Relaxed structures: amorphous SiO2/HfO2 with an oxide layer of 75% Lu and 25% Ce

Each slab has the added oxide between SiO2 below and HfO2 above. Learned potentials melted, quenched and relaxed it. DFT then relaxed only its middle, for up to 12 steps.

A slab (Ce2Hf24Lu6O109Si24), relaxed in r2SCAN:
165
Lattice="10.5 0 0 0 10.5 0 0 0 29" pbc="T T F"
O 9.705 2.914 5.34
O 0.666 5.363 5.259
O 2.442 7.147 5.628
O 4.953 0.424 5.699
O 10.183 0.298 5.768
O 7.594 1.298 5.779
O 0.193 8.203 5.865
O 2.316 9.972 5.865
Si 9.18 1.547 6.117
Si 10.303 4.247 6.074
O 4.221 5.457 6.107
Si 0.956 6.766 6.082
O 5.508 2.968 6.234
O 4.506 8.368 6.327
Si 0.749 9.684 6.331
Si 6.073 1.426 6.381
O 6.653 5.391 6.372
Si 3.874 9.891 6.402
O 9.153 5.271 6.533
Si 3.725 6.947 6.564
Si 5.353 4.503 6.751
O 0.578 3.699 7.395
Si 7.882 5.614 7.377
O 9.308 1.839 7.716
O 0.909 6.389 7.681
O 6.154 0.969 7.947
O 7.91 7.113 8.028
O 0.769 9.697 7.964
O 3.804 10.355 7.966
O 3.369 6.848 8.161
O 5.13 4.514 8.372
Si 10.492 2.656 8.491
O 7.689 4.542 8.599
Si 4.909 0.551 8.916
O 1.204 1.643 8.869
Si 2.011 6.292 8.867
Si 0.755 0.101 9.304
O 4.203 1.929 9.424
Si 6.294 4.715 9.474
Si 7.696 7.294 9.649
O 2.369 4.936 9.669
O 10.082 3.481 9.798
O 6.386 6.284 9.984
O 1.736 7.441 9.979
O 7.603 8.901 9.957
O 9.773 10.445 10
O 5.326 10.165 10.186
O 1.798 10.045 10.38
O 5.862 3.617 10.626
O 8.871 6.8 10.673
Si 4.552 2.61 10.812
Si 8.574 9.853 10.909
Si 2.024 8.591 11.095
Si 2.534 4.894 11.306
Si 10.293 3.676 11.396
O 3.442 3.502 11.603
O 3.597 8.886 11.595
O 7.882 0.64 11.652
Si 4.735 10.093 11.707
O 1.01 4.714 11.819
O 4.596 1.312 11.921
O 0.368 2.229 11.95
O 8.944 4.135 12.055
O 3.255 6.088 12.063
Si 8.65 7.305 12.247
O 8.926 8.905 12.181
O 1.133 8.239 12.339
O 7.099 6.863 12.582
Lu 4.965 7.07 12.93
O 5.536 9.443 12.933
Si 7.783 1.318 13.124
O 6.844 2.62 13.067
Si 0.303 1.911 13.534
Lu 7.597 4.861 13.463
O 9.426 6.583 13.46
Lu 4.808 2.83 13.748
O 5.403 4.993 13.695
O 9.175 1.903 13.847
O 0.949 0.52 13.963
Lu 1.012 7.136 14.069
O 7.385 0.364 14.401
O 0.92 3.135 14.389
O 4.633 1.028 14.914
O 2.438 8.717 14.859
O 5.011 7.508 15.054
Lu 5.69 9.738 15.177
O 2.596 6.019 15.317
O 3.577 3.525 15.52
O 7.521 5.715 15.504
O 10.31 8.392 15.474
O 6.202 3.082 15.559
O 0.092 5.564 15.734
Hf 1.112 10.001 15.651
Hf 1.625 4.272 15.789
Lu 5.399 5.192 15.875
Ce 8.005 1.889 16.112
Hf 9.046 6.809 16.162
Hf 3.419 7.644 16.349
O 10.191 0.99 16.517
O 2.577 0.911 16.694
Hf 4.524 2.045 16.672
O 4.426 9.315 17.018
O 6.374 0.875 17.083
O 7.892 8.243 17.117
O 8.516 3.539 17.365
O 1.851 8.758 17.364
O 4.325 6.283 17.647
O 1.192 3.457 17.669
O 5.078 3.814 17.673
O 9.132 6.189 18.201
Hf 0.029 1.671 18.304
Hf 3.171 10.303 18.268
O 1.421 6.44 18.63
O 4.467 1.25 18.677
O 8.593 1.235 18.695
O 1.115 0.207 18.903
Hf 8.204 4.535 18.996
Hf 7.912 7.827 19.009
Hf 4.92 5.041 19.141
O 6.747 6.083 19.183
Hf 1.132 8.306 19.21
Hf 1.267 4.675 19.276
Ce 6.612 0.967 19.381
O 9.984 3.737 19.734
O 9.733 8.631 19.684
O 6.637 9.273 19.687
O 6.528 3.573 19.753
O 3.089 4.206 19.759
O 2.935 8.927 19.786
O 1.206 2.235 21.404
O 4.709 2.233 21.399
O 8.208 2.237 21.399
O 1.215 7.486 21.386
O 4.709 7.484 21.397
O 8.208 7.486 21.39
O 1.214 4.761 21.588
O 4.712 4.76 21.589
O 8.212 4.764 21.587
O 1.212 10.015 21.583
O 4.713 10.012 21.596
O 8.21 10.014 21.59
Hf 2.962 3.645 21.883
Hf 6.462 3.647 21.878
Hf 9.961 3.649 21.883
Hf 2.961 8.898 21.875
Hf 6.462 8.898 21.88
Hf 9.961 8.901 21.869
Hf 1.211 0.98 22.984
Hf 4.712 0.983 22.985
Hf 8.212 0.985 22.983
Hf 1.214 6.237 22.972
Hf 4.713 6.231 22.979
Hf 8.213 6.236 22.975
O 2.956 7.529 23.349
O 9.963 7.532 23.339
O 2.961 2.277 23.359
O 6.459 2.278 23.354
O 9.955 2.281 23.36
O 2.964 5.087 23.404
O 6.463 5.085 23.403
O 9.963 5.092 23.402
O 6.465 7.526 23.352
O 2.958 10.335 23.403
O 6.464 10.335 23.411
O 9.964 10.337 23.4

A slab (Ce2Hf24Lu6O109Si24), relaxed in r2SCAN:
165
Lattice="10.5 0 0 0 10.5 0 0 0 30" pbc="T T F"
O 9.567 7.525 5.512
O 6.724 8.22 5.49
O 1.742 6.793 5.968
O 4.538 7.1 6.011
Si 8.147 7.855 6.28
Si 5.357 8.448 6.429
Si 0.199 6.823 6.49
O 7.968 3.675 6.66
O 10.166 5.298 6.74
Si 3.17 6.574 6.74
O 4.016 9.436 6.771
O 5.403 3.307 6.94
O 6.979 1.038 6.953
O 3.407 5.007 6.991
O 7.877 6.436 7.124
O 8.493 9.266 7.062
Si 6.842 2.643 7.288
Si 8.683 5.002 7.346
O 6.141 8.973 7.786
Si 7.304 10.127 7.773
Si 4.506 4.257 7.907
O 0.11 7.643 7.892
O 3.148 7.397 8.144
Si 3.329 9.028 8.219
O 1.824 9.548 8.469
O 5.345 5.358 8.82
O 6.963 2.756 8.898
O 3.683 3.305 8.918
O 8.854 4.557 8.919
Si 0.592 8.653 9.056
O 7.638 0.006 9.3
O 9.391 1.949 9.546
O 4.172 9.455 9.535
O 10.077 9.801 9.539
Si 8.371 3.228 9.656
Si 9.063 0.39 10.046
O 1.03 7.713 10.267
Si 5.255 5.739 10.444
Si 3.568 3.273 10.551
O 4.313 7.026 10.636
O 2.072 3.673 11.042
Si 4.284 8.608 10.954
O 4.002 1.807 11.11
O 4.625 4.396 11.112
O 8.256 3.699 11.189
O 9.836 6 11.234
O 6.613 6.16 11.248
O 5.686 9.242 11.483
O 0.754 1.458 11.619
O 8.556 10.473 11.551
Ce 6.025 0.816 11.681
Si 0.431 7.146 11.663
O 3.053 8.921 11.941
Si 9.208 4.747 12.058
Si 1.148 2.915 12.164
O 10.256 8.53 12.318
Lu 2.464 0.426 12.357
O 10.403 3.835 12.658
O 1.484 6.618 12.711
Si 8.893 9.302 12.728
Si 7.143 6.592 12.751
O 7.773 8.102 12.779
O 6.999 1.693 13.216
O 8.253 5.456 13.152
O 4.56 0.285 13.261
O 2.172 2.553 13.426
O 5.95 6.471 13.847
O 8.943 10.231 14.042
Lu 2.099 8.036 14.114
O 1.675 10.186 14.147
Si 4.674 10.146 14.732
O 4.025 8.699 15.03
Hf 7.602 1.425 15.123
O 0.306 8.062 15.305
Hf 2.457 2.227 15.397
Si 5.771 5.987 15.399
O 6.11 10.381 15.477
O 3.812 0.721 15.614
O 4.235 5.404 15.615
Lu 0.056 10.146 15.583
O 6.813 4.889 15.843
O 1.831 4.145 15.901
O 0.842 1.622 16.167
O 6.143 2.354 16.171
O 8.682 2.905 16.16
O 2.243 6.816 16.279
O 5.916 7.303 16.383
O 8.638 0.282 16.457
Si 2.832 5.294 16.451
O 3.6 2.564 17.133
O 8.806 7.371 17.073
Hf 0.24 7.378 17.175
Hf 5.072 1.052 17.265
Lu 0.034 3.31 17.332
Hf 7.211 3.743 17.434
Ce 3.968 8.116 17.427
O 0.593 9.282 17.742
O 3.183 10.062 17.899
Si 8.448 0.543 18.043
Hf 7.143 7.756 17.993
O 3.026 5.109 18.057
O 0.239 5.483 18.064
O 5.674 9.603 18.248
O 7.071 1.373 18.323
O 7.317 5.645 18.341
O 9.744 1.272 18.65
O 8.376 9.487 18.558
O 5.49 3.929 18.665
O 8.924 3.675 18.829
O 5.196 7.137 18.947
Hf 3.486 3.242 19.007
O 2.34 7.732 19.049
O 1.477 2.868 19.196
O 4.585 1.534 19.299
Hf 1.857 9.593 19.354
Hf 8.971 5.599 19.729
Hf 5.692 5.485 19.939
Lu 1.71 5.824 19.866
O 10.301 7.258 19.866
O 7.701 7.334 19.988
Hf 5.445 10.467 20.141
Lu 10.113 2.446 20.345
Hf 9.049 8.803 20.316
O 3.748 4.743 20.529
O 3.666 9.774 20.61
O 0.243 9.966 20.613
O 0.07 4.601 20.692
O 7.359 4.726 20.733
O 7.291 9.943 20.751
O 1.997 0.831 22.296
O 5.508 0.832 22.293
O 9.002 0.838 22.293
O 2.005 6.081 22.288
O 5.5 6.083 22.291
O 9.001 6.086 22.288
O 2.003 3.551 22.484
O 5.501 3.554 22.481
O 9.002 3.558 22.488
O 2 8.804 22.486
O 5.501 8.805 22.49
O 9.001 8.809 22.485
Hf 0.253 4.67 22.771
Hf 3.752 4.67 22.771
Hf 7.251 4.672 22.771
Hf 0.25 9.924 22.777
Hf 3.751 9.918 22.776
Hf 7.251 9.924 22.778
Hf 2.001 2.084 23.879
Hf 5.502 2.086 23.875
Hf 9.001 2.086 23.88
Hf 2 7.331 23.874
Hf 5.5 7.333 23.877
Hf 9 7.336 23.873
O 3.753 0.789 24.246
O 0.253 6.039 24.242
O 3.751 6.037 24.246
O 7.25 6.04 24.245
O 0.248 0.79 24.254
O 7.255 0.791 24.253
O 0.252 3.233 24.303
O 3.752 3.231 24.302
O 7.249 3.234 24.3
O 0.249 8.481 24.301
O 3.748 8.479 24.305
O 7.251 8.482 24.303

A slab (Ce2Hf24Lu6O109Si24), relaxed in r2SCAN:
165
Lattice="10.5 0 0 0 10.5 0 0 0 29" pbc="T T F"
O 8.241 4.316 5.085
O 5.349 4.508 5.217
O 0.232 5.026 5.204
O 10.277 2.437 5.606
O 2.716 5.594 5.618
O 0.695 7.567 5.675
Si 9.689 3.949 5.79
Si 6.854 4.629 5.9
O 0.072 10.287 5.853
O 8.18 1.117 6.047
Si 1.188 6.043 6.022
O 2.595 9.152 6.034
Si 3.985 4.705 6.143
O 5.634 1.477 6.266
Si 0.996 9.025 6.341
Si 9.772 1.103 6.405
O 3.477 3.138 6.382
O 6.851 6.189 6.409
O 5.046 8.304 6.846
Si 7.044 1.832 6.962
Si 4.295 1.884 7.079
O 6.988 3.467 7.051
Si 3.743 9.258 7.183
Si 5.669 6.847 7.349
O 3.729 0.395 7.396
O 9.613 4.097 7.418
O 4.532 5.652 7.394
O 0.929 5.877 7.633
O 0.747 9.041 7.952
O 9.845 1.242 8.056
O 7.288 1.22 8.458
O 4.702 2.615 8.463
Si 10.188 5.199 8.456
O 3.22 8.6 8.576
O 8.946 6.193 8.741
O 6.398 7.083 8.774
Si 8.719 1.3 9.227
Si 1.728 8.791 9.234
Si 7.748 6.828 9.623
O 0.195 4.576 9.865
O 1.475 7.379 9.947
O 8.861 2.705 10.025
Si 4.25 2.864 9.992
O 3.394 4.225 9.967
O 8.178 8.243 10.245
O 1.784 10.095 10.207
O 8.993 0.153 10.321
O 0.913 2.113 10.304
O 3.407 1.614 10.63
Si 10.266 3.204 10.648
O 7.224 5.91 10.846
O 5.592 3.01 10.885
Ce 2.965 6.1 10.872
Si 1.924 1.02 10.954
Si 8.94 9.298 11.182
O 10.407 8.744 11.55
O 4.916 7.207 11.831
Si 6.286 6.337 12.113
O 10.244 3.374 12.253
Si 5.88 3.331 12.443
O 2.299 7.946 12.442
O 2.606 5.011 12.479
O 1.64 1.054 12.571
O 8.25 9.574 12.612
O 5.789 4.939 12.716
Si 0.681 7.894 12.696
O 7.234 2.747 13.006
O 0.118 6.395 12.972
O 7.218 7.177 13.128
Lu 1.788 3.283 13.177
O 4.567 2.77 13.279
Hf 4.072 8.613 13.354
O 5.87 9.416 13.547
Si 7.317 8.731 13.643
Lu 8.985 3.064 14.033
O 0.366 8.567 14.148
O 3.122 9.972 14.456
Lu 1.054 10.465 14.604
O 0.467 3.969 14.783
Si 4.454 2.866 14.903
O 4.271 7.65 14.989
O 9.93 1.391 15.14
O 2.826 2.983 15.068
Ce 10.42 6.198 15.119
O 7.98 8.586 15.122
O 8.597 4.868 15.229
O 5.24 4.166 15.504
O 4.87 1.537 15.65
O 1.989 5.872 15.655
Lu 4.136 5.982 16.224
O 7.485 2.097 16.311
Lu 3.684 9.322 16.442
Hf 1.614 3.861 16.526
O 1.395 9.462 16.602
Lu 7.103 4.417 16.693
O 6.365 6.486 16.832
O 6.004 9.722 16.79
Hf 7.284 8.198 16.955
Hf 9.429 1.77 17.06
Hf 5.911 1.152 17.262
O 0.788 2.323 17.393
O 3.345 4.198 17.532
O 0.397 5.173 17.589
O 3.758 7.486 17.747
O 9.17 7.557 17.733
O 4.009 0.434 17.9
O 9.27 10.447 17.92
O 8.669 3.47 18.027
Hf 0.326 9.037 18.212
O 5.82 3.445 18.496
Si 0.755 5.737 19.045
O 1.266 7.335 18.965
O 6.866 1.236 19.132
O 7.226 8.669 19.103
O 1.465 10.187 19.305
Hf 3.979 3.841 19.361
O 7.432 5.339 19.581
Hf 3.289 7.08 19.613
Hf 3.276 0.158 19.695
Hf 7.676 3.301 19.668
O 2.144 5.159 19.656
Hf 8.355 7.05 19.67
Hf 8.275 10.483 19.753
O 4.58 5.586 20.128
O 9.997 5.702 20.071
O 9.183 1.831 20.153
O 4.075 1.981 20.172
O 4.122 8.889 20.157
O 9.616 8.873 20.157
O 3.125 0.164 21.804
O 8.375 0.166 21.807
O 3.127 3.67 21.806
O 8.376 3.664 21.806
O 3.126 7.165 21.805
O 8.375 7.168 21.805
O 0.402 0.164 22.002
O 5.655 0.166 22.003
O 0.406 3.665 22.002
O 5.654 3.665 22.004
O 0.404 7.161 22.003
O 5.654 7.167 22.001
Hf 4.543 1.915 22.287
Hf 9.791 1.915 22.288
Hf 4.54 5.416 22.289
Hf 9.791 5.413 22.289
Hf 4.54 8.916 22.288
Hf 9.79 8.912 22.288
Hf 1.877 0.163 23.389
Hf 7.129 0.165 23.393
Hf 1.878 3.664 23.392
Hf 7.128 3.665 23.393
Hf 1.878 7.162 23.392
Hf 7.127 7.165 23.391
O 0.733 1.915 23.815
O 3.175 1.917 23.757
O 5.983 1.915 23.817
O 8.425 1.918 23.764
O 0.731 5.413 23.819
O 3.174 5.418 23.764
O 5.981 5.417 23.816
O 8.422 5.416 23.761
O 0.734 8.913 23.812
O 3.175 8.915 23.763
O 5.983 8.918 23.815
O 8.426 8.915 23.764

A slab (Ce2Hf24Lu6O109Si24), relaxed in r2SCAN:
165
Lattice="10.5 0 0 0 10.5 0 0 0 29" pbc="T T F"
O 6.974 1.133 5.047
O 4.211 0.313 5.228
O 9.504 0.503 5.237
O 8.792 3.213 5.237
O 1.548 0.157 5.271
Si 8.408 1.641 5.636
O 10.424 8.464 5.765
Si 5.689 0.572 5.898
Si 2.854 0.858 5.943
O 9.564 5.928 5.885
Si 0.152 10.073 5.931
O 3.076 2.492 6.018
Si 8.686 4.574 6.182
O 7.142 5.053 6.164
O 6.045 9.573 6.392
Si 9.586 7.378 6.662
O 4.683 4.481 6.781
O 8.088 7.968 6.761
O 5.433 1.809 6.934
Si 4.251 2.934 7.08
Si 5.97 5.375 7.228
O 8.391 1.663 7.271
O 5.741 6.997 7.307
Si 6.633 8.383 7.305
O 2.651 0.529 7.554
O 0.504 2.255 7.609
O 0.215 10.229 7.566
O 9.149 4.119 7.676
Si 9.465 2.589 8.072
Si 1.196 0.878 8.188
O 10.138 7.206 8.196
O 3.826 2.789 8.62
O 6.43 4.784 8.663
O 6.766 9.087 8.747
O 8.264 6.38 9.648
O 9.224 2.359 9.65
Si 9.848 6.708 9.682
O 1.352 0.736 9.796
O 3.288 5.186 9.863
Si 3.634 3.562 10.002
Si 7.079 5.37 10.024
O 0.413 5.489 9.961
Si 6.353 9.504 10.239
O 5.774 0.524 10.282
Si 1.803 4.986 10.637
O 2.119 3.342 10.666
O 4.928 2.995 10.835
O 9.954 7.873 10.794
O 7.798 4.232 10.872
O 5.91 6.019 10.891
O 5.223 8.54 10.863
Si 8.635 2.895 11.051
O 7.671 9.372 11.162
Si 1.057 0.193 11.32
Si 5.803 1.729 11.359
O 9.941 10.448 11.351
Si 9.186 9.043 11.606
O 7.452 1.918 11.672
Si 5.441 7.246 11.829
O 1.854 9.419 11.827
O 9.811 3.126 12.111
O 1.825 5.652 12.095
O 1.227 1.402 12.463
O 3.973 6.94 12.493
O 5.325 1.379 12.855
O 6.468 7.514 12.997
O 3.767 4.179 13.053
Si 3.145 5.622 13.078
O 9.161 8.739 13.194
Si 0.13 2.334 13.296
Lu 3.333 2.162 13.655
Lu 2.431 8.573 13.697
Lu 7.354 1.189 13.962
O 10.409 6.45 13.971
O 2.907 0.073 14.16
O 1.15 3.229 14.193
O 9.48 1.724 14.257
Si 9.818 7.84 14.412
O 2.636 6.263 14.499
Lu 6.475 8.171 14.923
O 0.534 8.737 15.099
Lu 0.881 5.079 15.278
O 4.17 8.527 15.267
O 6.81 10.203 15.332
O 7.111 2.625 15.363
O 4.892 4.719 15.461
O 4.252 1.875 15.574
O 8.658 7.777 15.564
Hf 3.54 10.434 16.038
O 9.525 4.847 16.251
O 6.403 6.697 16.396
Lu 8.986 2.795 16.539
Hf 5.559 3.223 16.496
Ce 4.13 6.324 16.539
O 8.976 0.485 16.865
O 1.694 10.431 16.877
O 2.286 4.786 16.972
Hf 10.181 9.321 17.079
Hf 8.195 6.197 17.238
O 4.991 10.244 17.375
Hf 7.064 10.456 17.385
O 7.387 4.171 17.46
O 10.154 7.307 17.772
O 7.904 8.701 17.92
O 6.353 1.87 17.965
O 3.345 7.589 18.036
O 3.269 2.03 18.121
O 0.182 2.49 18.082
O 4.693 4.447 18.217
Hf 2.808 3.937 18.649
Hf 1.474 0.897 18.718
O 0.182 9.919 18.868
O 7.029 6.322 18.974
Hf 4.862 0.998 19.168
O 9.261 5.097 19.238
O 6.378 10.163 19.454
O 3.142 10.354 19.522
O 1.314 5.007 19.6
Hf 0.015 6.705 19.625
Ce 6.911 4.092 19.656
Hf 7.069 8.237 19.791
Hf 3.386 8.408 19.822
Hf 10.376 3.494 19.86
O 1.609 2.358 20.232
O 5.282 2.527 20.337
O 8.579 2.689 20.272
O 5.175 7.703 20.349
O 1.685 7.601 20.351
O 8.879 7.633 20.392
O 3.463 3.721 22.002
O 6.975 3.719 22.005
O 10.471 3.721 22.005
O 3.467 8.969 21.997
O 6.975 8.969 21.999
O 10.47 8.97 21.998
O 3.466 1.192 22.197
O 6.971 1.192 22.194
O 10.468 1.193 22.199
O 3.469 6.441 22.197
O 6.968 6.44 22.193
O 10.467 6.44 22.198
Hf 1.717 2.308 22.488
Hf 5.218 2.306 22.481
Hf 8.72 2.31 22.486
Hf 1.717 7.555 22.479
Hf 5.219 7.556 22.482
Hf 8.718 7.557 22.48
Hf 3.467 4.97 23.589
Hf 6.968 4.972 23.588
Hf 10.467 4.97 23.591
Hf 3.467 10.217 23.584
Hf 6.97 10.221 23.584
Hf 10.468 10.217 23.585
O 1.717 0.863 24.014
O 5.219 0.865 24.006
O 8.718 0.867 24.013
O 1.72 3.674 23.965
O 5.215 3.675 23.953
O 8.723 3.675 23.963
O 1.717 6.117 24.012
O 5.22 6.117 24.015
O 8.714 6.119 24.011
O 1.72 8.921 23.954
O 5.219 8.924 23.952
O 8.721 8.924 23.955

A slab (Ce2Hf24Lu6O109Si24), relaxed in r2SCAN:
165
Lattice="10.5 0 0 0 10.5 0 0 0 29" pbc="T T F"
O 3.003 5.303 5.238
O 2.218 7.992 5.272
O 0.328 6.162 5.471
O 0.389 10.054 5.508
O 3.007 0.001 5.801
O 3.948 2.685 5.792
Si 1.937 6.441 5.776
O 8.006 0.011 5.929
O 5.602 4.932 6.018
O 9.13 8.247 5.997
Si 1.809 9.397 6.034
Si 4.059 4.326 6.084
O 8.254 5.712 6.236
Si 9.542 6.713 6.349
Si 9.46 9.825 6.292
Si 3.913 1.186 6.511
O 5.473 0.71 6.667
O 0.152 4.041 7.045
Si 6.841 5.403 7.016
Si 6.946 0.243 7.173
O 2.064 6.485 7.401
O 3.537 4.511 7.565
O 1.465 8.93 7.596
O 6.519 6.773 7.839
O 9.767 10.467 7.782
O 10.076 6.903 7.876
O 3.166 1.264 7.956
O 6.835 9.361 8.043
O 7.665 1.368 8.124
O 7.048 4.171 8.071
Si 1.074 7.456 8.237
Si 0.065 3.951 8.608
Si 9.141 1.09 8.798
Si 6.793 7.977 8.898
O 10.055 2.446 9.034
Si 3.056 4.764 9.084
Si 3.075 0.257 9.32
O 1.477 4.437 9.329
O 9.354 4.785 9.376
O 3.49 9.144 9.414
Si 7.8 4.428 9.497
O 3.545 6.268 9.583
O 1.381 7.584 9.792
O 8.274 8.259 9.787
O 1.586 0.318 10.022
O 3.853 3.707 10.063
O 7.007 5.654 10.123
Si 2.989 7.707 10.113
O 8.855 0.365 10.194
O 5.844 7.845 10.235
O 4.099 1.028 10.325
O 7.559 3.267 10.621
Si 8.782 9.388 10.816
Si 4.017 2.47 11.057
Si 6.336 6.597 11.223
Si 0.831 0.212 11.441
O 10.314 9.359 11.547
O 3.005 7.783 11.721
O 0.072 1.556 11.866
O 5.38 2.577 11.938
O 5.144 5.909 12.009
Si 6.882 3.083 12.055
O 7.772 9.644 12.111
O 2.84 2.389 12.177
O 7.6 6.875 12.236
O 7.851 1.915 12.727
O 1.892 10.485 12.726
O 9.737 4.286 13.118
Si 7.819 0.346 13.192
O 6.906 4.2 13.26
Si 3.166 7.418 13.268
Si 2.552 1.369 13.415
Hf 9.994 2.401 13.562
Hf 8.461 5.696 13.59
O 4.62 7.956 13.737
O 9.257 0.329 13.951
Lu 5.189 5.52 14.049
O 3.072 5.933 13.995
O 1.91 8.033 14.101
O 6.572 0.196 14.172
O 1.317 1.976 14.345
Ce 0.043 9.034 14.332
O 3.732 1.325 14.483
O 9.652 7.059 14.533
O 6.795 6.815 14.775
Hf 6.111 8.807 14.754
O 9.066 2.547 15.464
O 8.274 4.967 15.587
O 4.841 4.04 15.71
O 1.217 4.282 15.767
Lu 1.671 6.416 15.801
Ce 6.673 2.62 15.906
O 7.957 8.873 15.855
Lu 2.929 2.692 16.017
O 4.961 9.251 16.167
O 0.888 8.848 16.312
Hf 8.169 6.885 16.427
Hf 9.92 4.096 16.517
O 10.105 6.103 17.052
O 6.81 0.901 17.31
O 2.695 0.919 17.442
O 3.082 6.415 17.384
O 4.793 2.013 17.513
O 6.477 6.341 17.469
O 6.985 3.525 17.771
Lu 8.191 9.921 17.785
Hf 4.799 10.33 17.779
O 10.123 0.386 17.875
Lu 4.732 4.869 17.875
Hf 1.421 9.884 17.933
O 2.803 3.668 17.983
O 8.517 7.894 18.255
O 10.033 3.441 18.37
O 3.337 9.131 18.521
O 6.263 9.169 18.705
O 1.019 8.343 19.109
Hf 3.253 2.229 19.188
Hf 6.359 2.2 19.172
Lu 10.103 6.685 19.198
Hf 2.854 7.258 19.223
Hf 6.683 7.264 19.247
Hf 10.063 1.789 19.313
O 4.891 3.499 19.608
O 4.784 6.381 19.616
O 4.823 0.832 19.718
O 1.414 1.039 19.72
O 8.205 1.063 19.679
O 1.48 5.888 19.795
O 8.174 5.979 19.838
O 3.059 2.07 21.412
O 6.556 2.07 21.409
O 10.057 2.072 21.409
O 3.059 7.317 21.396
O 6.563 7.321 21.395
O 10.066 7.318 21.393
O 3.063 4.788 21.595
O 6.561 4.791 21.588
O 10.061 4.79 21.593
O 3.061 10.043 21.6
O 6.56 10.044 21.604
O 10.062 10.044 21.597
Hf 1.311 0.659 21.891
Hf 4.81 0.659 21.896
Hf 8.312 0.659 21.893
Hf 1.313 5.905 21.876
Hf 4.811 5.907 21.874
Hf 8.312 5.908 21.874
Hf 3.062 3.323 22.994
Hf 6.56 3.326 22.989
Hf 10.059 3.324 22.991
Hf 3.061 8.566 22.984
Hf 6.562 8.568 22.985
Hf 10.063 8.567 22.981
O 4.814 7.274 23.347
O 8.314 7.275 23.347
O 1.307 2.025 23.366
O 4.812 2.028 23.369
O 8.309 2.03 23.365
O 1.311 4.468 23.409
O 4.812 4.472 23.41
O 8.308 4.474 23.408
O 1.311 7.269 23.352
O 1.311 9.711 23.413
O 4.808 9.715 23.418
O 8.314 9.716 23.414
